Relaxed surfaces of ZnOTi3 (Pm-3m)

Miller indices refer to the conventional cell with roughly a = 4.0 Å. A slab's termination, or an adsorbate's site, needn't be the most stable one. Unless it was free, the lattice is the bulk crystal's, which may come from another functional.

A (100) slab (4 O, 12 Ti and 4 Zn atoms), relaxed in PBEsol with the first 10 atoms held:
20
Lattice="4.0472 0 0 0 4.0472 0 0 0 28.8652" pbc="T T F"
Zn 0 0 11.397
Ti 2.024 2.024 11.397
Ti 2.024 0 13.421
Ti 0 2.024 13.421
O 2.024 2.024 13.421
Zn 0 0 15.444
Ti 2.024 2.024 15.444
Ti 2.024 0 17.468
Ti 0 2.024 17.468
O 2.024 2.024 17.468
Ti 2.024 2.024 7.37
Zn 0 0 7.523
Ti 2.024 0 9.339
Ti 0 2.024 9.339
O 2.024 2.024 9.395
Zn 0 0 19.446
Ti 2.024 2.024 19.502
Ti 2.024 0 21.287
Ti 0 2.024 21.287
O 2.024 2.024 21.668

A (111) slab (6 O, 18 Ti and 6 Zn atoms), relaxed in PBEsol with the first 10 atoms held:
30
Lattice="5.7236 0 0 2.8618 4.9568 0 0 0 27.5516" pbc="T T F"
Zn 0 0 12.023
Ti 2.862 0 12.023
Ti 1.431 2.478 12.023
Ti 4.293 2.478 12.023
O 2.862 1.652 13.192
Ti 1.431 0.826 14.36
Ti 4.293 0.826 14.36
Ti 2.862 3.305 14.36
Zn 5.724 3.305 14.36
O 0 0 15.528
Ti 1.457 0.841 7.349
Ti 4.266 0.841 7.349
Ti 2.862 3.274 7.349
Zn 5.724 3.305 7.385
O 0 0 8.492
Ti 5.724 1.639 9.691
Zn 2.862 1.652 9.662
Ti 4.281 4.137 9.691
Ti 7.166 4.137 9.691
O 5.724 3.305 10.849
Zn 2.862 1.652 16.716
Ti 5.724 1.671 16.689
Ti 4.309 4.121 16.689
Ti 7.138 4.121 16.689
O 5.724 3.305 17.915
Zn 0 0 18.899
Ti 4.317 2.492 19.127
Ti 7.13 2.492 19.127
Ti 5.724 4.929 19.127
O 2.862 1.652 20.046

A (110) slab (5 O, 15 Ti and 5 Zn atoms), relaxed in PBEsol with the first 13 atoms held:
25
Lattice="4.0472 0 0 0 5.7236 0 0 0 29.009" pbc="T T F"
Zn 0 0 11.643
Ti 0 2.862 11.643
O 2.024 2.862 11.643
Ti 2.024 1.431 13.074
Ti 2.024 4.293 13.074
Ti 0 0 14.504
O 2.024 0 14.504
Zn 0 2.862 14.504
Ti 2.024 1.431 15.935
Ti 2.024 4.293 15.935
Zn 0 0 17.366
Ti 0 2.862 17.366
O 2.024 2.862 17.366
Ti 2.024 4.11 7.755
O 2.024 0.112 8.639
Ti 0 0.118 8.849
Zn 0 3.039 8.959
Ti 2.024 1.571 10.041
Ti 2.024 4.448 10.295
Ti 2.024 4.448 18.714
Ti 2.024 1.571 18.968
Zn 0 3.039 20.05
Ti 0 0.118 20.16
O 2.024 0.112 20.37
Ti 2.024 4.11 21.254

A (211) slab (7 O, 21 Ti and 7 Zn atoms), relaxed in PBEsol with the first 15 atoms held:
35
Lattice="5.7236 0 0 0 7.0099 0 0 0 25.4397" pbc="T T F"
O 0 1.168 10.655
Zn 0 4.673 10.655
Ti 2.862 4.673 10.655
Ti 1.431 0 11.481
Ti 4.293 0 11.481
Ti 0 2.337 12.307
Zn 2.862 2.337 12.307
O 2.862 5.842 12.307
Ti 1.431 4.673 13.133
Ti 4.293 4.673 13.133
Zn 0 0 13.959
Ti 2.862 0 13.959
O 0 3.505 13.959
Ti 1.431 2.337 14.785
Ti 4.293 2.337 14.785
Ti 2.862 2.287 7.51
O 0 5.802 7.487
Zn 0 2.499 7.582
Ti 1.46 4.718 8.076
Ti 4.263 4.718 8.076
Ti 0 0.076 8.912
O 2.862 3.57 9
Zn 2.862 6.995 9.091
Ti 1.456 2.33 9.834
Ti 4.268 2.33 9.834
Ti 0 4.747 15.541
Zn 2.862 4.662 15.457
O 2.862 1.119 15.675
Ti 1.397 6.863 16.468
Ti 4.326 6.863 16.468
Zn 0 2.193 17.132
O 0 5.739 17.438
Ti 2.862 1.992 17.459
Ti 1.487 4.309 17.657
Ti 4.237 4.309 17.657
